Relaxed structures from a DFT study of H2O adsorbed on Rh(211)

They can include metastable forms and reference structures, such as a clean host or a free molecule. Learned potentials proposed many of the starting structures, and made any amorphous part.

A slab (H2ORh72), relaxed in rev-vdW-DF2 with the first 36 atoms held:
75
Lattice="10.4379 0 0 -2.0876 10.227 0 0 0 25" pbc="T T F"
Rh 9.394 0.852 6
Rh 7.307 2.557 6
Rh 5.219 4.261 6
Rh 3.131 5.966 6
Rh 1.044 7.67 6
Rh -1.044 9.375 6
Rh 3.479 0 6.778
Rh 1.392 1.704 6.778
Rh -0.696 3.409 6.778
Rh 7.654 5.114 6.778
Rh 5.567 6.818 6.778
Rh 3.479 8.523 6.778
Rh 5.915 0.852 7.556
Rh 3.827 2.557 7.556
Rh 1.74 4.261 7.556
Rh -0.348 5.966 7.556
Rh 8.002 7.67 7.556
Rh 5.915 9.375 7.556
Rh 0 0 8.334
Rh 8.35 1.704 8.334
Rh 6.263 3.409 8.334
Rh 4.175 5.114 8.334
Rh 2.088 6.818 8.334
Rh 0 8.523 8.334
Rh 2.436 0.852 9.112
Rh 0.348 2.557 9.112
Rh 8.698 4.261 9.112
Rh 6.611 5.966 9.112
Rh 4.523 7.67 9.112
Rh 2.436 9.375 9.112
Rh 6.959 0 9.89
Rh 4.871 1.704 9.89
Rh 2.783 3.409 9.89
Rh 0.696 5.114 9.89
Rh -1.392 6.818 9.89
Rh 6.959 8.523 9.89
Rh 9.385 0.834 10.651
Rh 7.29 2.544 10.652
Rh 5.207 4.249 10.657
Rh 3.12 5.952 10.658
Rh 1.033 7.657 10.658
Rh -1.053 9.361 10.657
Rh 1.373 1.68 11.396
Rh 9.72 3.382 11.397
Rh 7.634 5.09 11.396
Rh 5.547 6.796 11.398
Rh 3.46 8.498 11.395
Rh 1.374 10.204 11.398
Rh 5.918 0.847 12.184
Rh 3.826 2.553 12.175
Rh 1.737 4.261 12.176
Rh -0.348 5.963 12.175
Rh 7.999 7.668 12.175
Rh 5.909 9.376 12.184
Rh 8.35 1.704 13
Rh 4.173 5.113 13.039
Rh 2.087 6.818 13.046
Rh 0 8.52 13.039
Rh 6.261 3.408 13.05
Rh 8.35 10.226 13.05
Rh 2.42 0.839 13.694
Rh 0.339 2.55 13.696
Rh 8.693 4.251 13.696
Rh 6.601 5.948 13.694
Rh 4.517 7.674 13.696
Rh 2.44 9.369 13.695
Rh 4.816 1.664 14.406
Rh 2.745 3.364 14.411
Rh 0.659 5.068 14.416
Rh 9.01 6.772 14.411
Rh 6.93 8.461 14.406
Rh 4.857 10.21 14.466
H 8.815 1.056 15.987
H 7.618 2.031 15.986
O 7.859 1.104 16.206

A slab (H2ORh72), relaxed in rev-vdW-DF2 with the first 36 atoms held:
75
Lattice="10.4379 0 0 -2.0876 10.227 0 0 0 25" pbc="T T F"
Rh 9.394 0.852 6
Rh 7.307 2.557 6
Rh 5.219 4.261 6
Rh 3.131 5.966 6
Rh 1.044 7.67 6
Rh -1.044 9.375 6
Rh 3.479 0 6.778
Rh 1.392 1.704 6.778
Rh -0.696 3.409 6.778
Rh 7.654 5.114 6.778
Rh 5.567 6.818 6.778
Rh 3.479 8.523 6.778
Rh 5.915 0.852 7.556
Rh 3.827 2.557 7.556
Rh 1.74 4.261 7.556
Rh -0.348 5.966 7.556
Rh 8.002 7.67 7.556
Rh 5.915 9.375 7.556
Rh 0 0 8.334
Rh 8.35 1.704 8.334
Rh 6.263 3.409 8.334
Rh 4.175 5.114 8.334
Rh 2.088 6.818 8.334
Rh 0 8.523 8.334
Rh 2.436 0.852 9.112
Rh 0.348 2.557 9.112
Rh 8.698 4.261 9.112
Rh 6.611 5.966 9.112
Rh 4.523 7.67 9.112
Rh 2.436 9.375 9.112
Rh 6.959 0 9.89
Rh 4.871 1.704 9.89
Rh 2.783 3.409 9.89
Rh 0.696 5.114 9.89
Rh -1.392 6.818 9.89
Rh 6.959 8.523 9.89
Rh 9.377 0.84 10.651
Rh 7.295 2.545 10.657
Rh 5.208 4.248 10.658
Rh 3.121 5.952 10.658
Rh 1.034 7.656 10.657
Rh -1.053 9.356 10.652
Rh 1.369 1.677 11.397
Rh 9.722 3.386 11.396
Rh 7.635 5.092 11.398
Rh 5.547 6.794 11.395
Rh 3.462 8.499 11.398
Rh 1.373 10.203 11.396
Rh 5.913 0.849 12.175
Rh 3.825 2.557 12.176
Rh 1.74 4.259 12.176
Rh -0.351 5.964 12.175
Rh 7.997 7.672 12.184
Rh 5.918 9.369 12.185
Rh 0 0 13
Rh 6.261 3.408 13.039
Rh 4.175 5.113 13.046
Rh 2.087 6.816 13.039
Rh 8.349 1.703 13.051
Rh -0.001 8.521 13.05
Rh 2.427 0.845 13.696
Rh 0.343 2.546 13.696
Rh 8.688 4.243 13.694
Rh 6.604 5.969 13.696
Rh 4.527 7.664 13.696
Rh 2.42 9.361 13.694
Rh 4.833 1.659 14.411
Rh 2.746 3.364 14.416
Rh 0.66 5.067 14.411
Rh 9.018 6.757 14.406
Rh 4.817 10.186 14.406
Rh 6.944 8.506 14.466
H -1.622 9.626 15.94
H 9.665 0.316 16.027
O 7.869 9.622 16.203

A slab (H2ORh72), relaxed in rev-vdW-DF2 with the first 36 atoms held:
75
Lattice="10.4379 0 0 -2.0876 10.227 0 0 0 25" pbc="T T F"
Rh 9.394 0.852 6
Rh 7.307 2.557 6
Rh 5.219 4.261 6
Rh 3.131 5.966 6
Rh 1.044 7.67 6
Rh -1.044 9.375 6
Rh 3.479 0 6.778
Rh 1.392 1.704 6.778
Rh -0.696 3.409 6.778
Rh 7.654 5.114 6.778
Rh 5.567 6.818 6.778
Rh 3.479 8.523 6.778
Rh 5.915 0.852 7.556
Rh 3.827 2.557 7.556
Rh 1.74 4.261 7.556
Rh -0.348 5.966 7.556
Rh 8.002 7.67 7.556
Rh 5.915 9.375 7.556
Rh 0 0 8.334
Rh 8.35 1.704 8.334
Rh 6.263 3.409 8.334
Rh 4.175 5.114 8.334
Rh 2.088 6.818 8.334
Rh 0 8.523 8.334
Rh 2.436 0.852 9.112
Rh 0.348 2.557 9.112
Rh 8.698 4.261 9.112
Rh 6.611 5.966 9.112
Rh 4.523 7.67 9.112
Rh 2.436 9.375 9.112
Rh 6.959 0 9.89
Rh 4.871 1.704 9.89
Rh 2.783 3.409 9.89
Rh 0.696 5.114 9.89
Rh -1.392 6.818 9.89
Rh 6.959 8.523 9.89
Rh 9.383 0.839 10.656
Rh 7.296 2.544 10.658
Rh 5.209 4.248 10.658
Rh 3.121 5.952 10.656
Rh 1.032 7.654 10.659
Rh -1.058 9.36 10.659
Rh 1.372 1.681 11.394
Rh 9.722 3.387 11.393
Rh 7.636 5.09 11.396
Rh 5.549 6.794 11.393
Rh 3.46 8.499 11.394
Rh 1.372 10.203 11.394
Rh 5.913 0.851 12.176
Rh 3.827 2.554 12.176
Rh 1.736 4.26 12.172
Rh -0.359 5.97 12.195
Rh 8.008 7.66 12.195
Rh 5.915 9.37 12.173
Rh 8.349 1.703 13.042
Rh 6.261 3.407 13.046
Rh 4.174 5.112 13.042
Rh 2.085 6.818 13.04
Rh 0 8.523 13.036
Rh -2.087 10.224 13.04
Rh 2.429 0.843 13.693
Rh 0.34 2.54 13.692
Rh 8.694 4.244 13.693
Rh 6.594 5.958 13.693
Rh 4.509 7.659 13.692
Rh 2.428 9.366 13.693
Rh 4.833 1.658 14.415
Rh 2.747 3.365 14.41
Rh 0.676 5.052 14.407
Rh 6.903 8.49 14.408
Rh 4.835 10.183 14.41
Rh 9.016 6.78 14.453
O 8.761 6.46 16.678
H 9.057 5.535 16.797
H 7.788 6.431 16.776

A slab (H2ORh72), relaxed in rev-vdW-DF2 with the first 36 atoms held:
75
Lattice="10.4379 0 0 -2.0876 10.227 0 0 0 25" pbc="T T F"
Rh 9.394 0.852 6
Rh 7.307 2.557 6
Rh 5.219 4.261 6
Rh 3.131 5.966 6
Rh 1.044 7.67 6
Rh -1.044 9.375 6
Rh 3.479 0 6.778
Rh 1.392 1.704 6.778
Rh -0.696 3.409 6.778
Rh 7.654 5.114 6.778
Rh 5.567 6.818 6.778
Rh 3.479 8.523 6.778
Rh 5.915 0.852 7.556
Rh 3.827 2.557 7.556
Rh 1.74 4.261 7.556
Rh -0.348 5.966 7.556
Rh 8.002 7.67 7.556
Rh 5.915 9.375 7.556
Rh 0 0 8.334
Rh 8.35 1.704 8.334
Rh 6.263 3.409 8.334
Rh 4.175 5.114 8.334
Rh 2.088 6.818 8.334
Rh 0 8.523 8.334
Rh 2.436 0.852 9.112
Rh 0.348 2.557 9.112
Rh 8.698 4.261 9.112
Rh 6.611 5.966 9.112
Rh 4.523 7.67 9.112
Rh 2.436 9.375 9.112
Rh 6.959 0 9.89
Rh 4.871 1.704 9.89
Rh 2.783 3.409 9.89
Rh 0.696 5.114 9.89
Rh -1.392 6.818 9.89
Rh 6.959 8.523 9.89
Rh 9.383 0.839 10.658
Rh 7.297 2.542 10.657
Rh 5.21 4.243 10.651
Rh 3.115 5.953 10.651
Rh 1.032 7.658 10.657
Rh -1.055 9.361 10.658
Rh 1.372 1.68 11.395
Rh 9.725 3.385 11.398
Rh 7.636 5.089 11.396
Rh 5.545 6.791 11.397
Rh 3.459 8.499 11.396
Rh 1.372 10.205 11.398
Rh 5.912 0.85 12.175
Rh 3.822 2.558 12.184
Rh 1.743 4.255 12.185
Rh -0.349 5.963 12.175
Rh 8 7.67 12.176
Rh 5.915 9.372 12.175
Rh 0 0 13.046
Rh 8.35 1.702 13.039
Rh 4.175 5.113 13
Rh -0.002 8.522 13.039
Rh 6.262 3.408 13.05
Rh 2.086 6.817 13.05
Rh 2.429 0.856 13.696
Rh 0.352 2.551 13.696
Rh 8.683 4.248 13.694
Rh 6.602 5.959 13.696
Rh 4.518 7.66 13.696
Rh 2.425 9.357 13.694
Rh 4.843 1.643 14.406
Rh 0.642 5.073 14.406
Rh 9.009 6.773 14.411
Rh 6.922 8.477 14.416
Rh 4.835 10.181 14.411
Rh 2.769 3.393 14.466
H 4.648 4.501 15.941
H 3.415 5.425 16.028
O 3.701 4.502 16.204

A slab (H2ORh72), relaxed in rev-vdW-DF2 with the first 36 atoms held:
75
Lattice="10.4379 0 0 -2.0876 10.227 0 0 0 25" pbc="T T F"
Rh 9.394 0.852 6
Rh 7.307 2.557 6
Rh 5.219 4.261 6
Rh 3.131 5.966 6
Rh 1.044 7.67 6
Rh -1.044 9.375 6
Rh 3.479 0 6.778
Rh 1.392 1.704 6.778
Rh -0.696 3.409 6.778
Rh 7.654 5.114 6.778
Rh 5.567 6.818 6.778
Rh 3.479 8.523 6.778
Rh 5.915 0.852 7.556
Rh 3.827 2.557 7.556
Rh 1.74 4.261 7.556
Rh -0.348 5.966 7.556
Rh 8.002 7.67 7.556
Rh 5.915 9.375 7.556
Rh 0 0 8.334
Rh 8.35 1.704 8.334
Rh 6.263 3.409 8.334
Rh 4.175 5.114 8.334
Rh 2.088 6.818 8.334
Rh 0 8.523 8.334
Rh 2.436 0.852 9.112
Rh 0.348 2.557 9.112
Rh 8.698 4.261 9.112
Rh 6.611 5.966 9.112
Rh 4.523 7.67 9.112
Rh 2.436 9.375 9.112
Rh 6.959 0 9.89
Rh 4.871 1.704 9.89
Rh 2.783 3.409 9.89
Rh 0.696 5.114 9.89
Rh -1.392 6.818 9.89
Rh 6.959 8.523 9.89
Rh 9.383 0.839 10.658
Rh 7.296 2.543 10.658
Rh 5.21 4.247 10.657
Rh 3.122 5.947 10.651
Rh 1.027 7.658 10.651
Rh -1.056 9.363 10.657
Rh 1.372 1.683 11.398
Rh 9.722 3.385 11.395
Rh 7.637 5.09 11.398
Rh 5.548 6.793 11.396
Rh 3.457 8.495 11.397
Rh 1.372 10.204 11.396
Rh 5.915 0.85 12.175
Rh 3.824 2.555 12.176
Rh 1.734 4.263 12.184
Rh -0.345 5.96 12.185
Rh 8.001 7.667 12.175
Rh 5.913 9.375 12.176
Rh 10.436 -0.001 13.039
Rh 8.35 1.704 13.046
Rh 6.262 3.407 13.039
Rh 4.175 5.112 13.05
Rh 2.087 6.818 13
Rh -0.001 8.521 13.05
Rh 2.425 0.834 13.694
Rh 0.342 2.56 13.696
Rh 8.702 4.255 13.695
Rh 6.595 5.952 13.694
Rh 4.514 7.663 13.697
Rh 2.431 9.364 13.696
Rh 4.835 1.658 14.411
Rh 2.756 3.348 14.407
Rh 8.992 6.777 14.406
Rh 6.921 8.477 14.411
Rh 4.834 10.182 14.416
Rh 0.681 5.097 14.466
H 2.554 6.233 15.925
H 1.301 7.126 16.046
O 1.611 6.208 16.204
